Relaxed surfaces of MnMoO4 (R-3)

Miller indices refer to the conventional cell with roughly a = 5.3 Å, c = 20.9 Å. A slab's termination, or an adsorbate's site, needn't be the most stable one. Unless it was free, the lattice is the bulk crystal's, which may come from another functional.

A (0001) slab (4 Mn, 4 Mo and 16 O atoms), relaxed in r2SCAN+rVV10+U:
24
Lattice="5.263 0 0 -2.6315 4.5579 0 0 0 28.7915" pbc="T T F"
O 0 0 7.297
Mo 0 0 8.975
O -0.841 1.477 9.621
O 1.773 3.091 9.621
O -0.932 4.548 9.621
Mn 2.632 1.519 10.8
Mn 0 3.039 10.852
O 3.58 0.023 12.016
O 0.861 1.446 12.016
O 3.453 3.089 12.016
Mo 0 0 12.688
O 0 0 14.38
O 0 3.039 14.411
Mo 0 3.039 16.104
O -0.861 1.593 16.775
O 1.683 3.016 16.775
O -0.821 4.507 16.775
Mn 0 0 17.939
Mn 2.632 1.519 17.992
O 0.841 1.562 19.17
O -1.7 3.049 19.17
O 0.859 4.506 19.17
Mo 0 3.039 19.817
O 0 3.039 21.495

A (0001) slab (6 Mn, 6 Mo and 24 O atoms), relaxed in r2SCAN+rVV10+U with the first 14 atoms held:
36
Lattice="5.263 0 0 -2.6315 4.5579 0 0 0 35.9018" pbc="T T F"
O 0 0 14.391
O 0 3.039 14.4
Mo 0 3.039 16.093
O -0.873 1.598 16.761
O 1.684 3.002 16.761
O -0.811 4.515 16.761
Mn 0 0 17.891
Mn 2.632 1.519 18.011
O 0.811 1.562 19.141
O -1.684 3.075 19.141
O 0.873 4.479 19.141
Mo 0 3.039 19.809
O 2.632 1.519 21.511
O 0 3.039 21.502
O 0 0 7.306
Mo 0 0 8.984
O -0.841 1.477 9.631
O 1.772 3.091 9.631
O -0.932 4.547 9.631
Mn 2.632 1.519 10.808
Mn 0 3.039 10.864
O 3.581 0.024 12.025
O 0.862 1.445 12.025
O 3.452 3.089 12.025
Mo 0 0 12.698
Mo 2.632 1.519 23.204
O 1.77 0.075 23.876
O 4.314 1.495 23.876
O 1.811 2.988 23.876
Mn 0 3.039 25.038
Mn 0 0 25.094
O 3.472 0.042 26.27
O 0.932 1.53 26.27
O 3.491 2.986 26.27
Mo 2.632 1.519 26.917
O 2.632 1.519 28.595
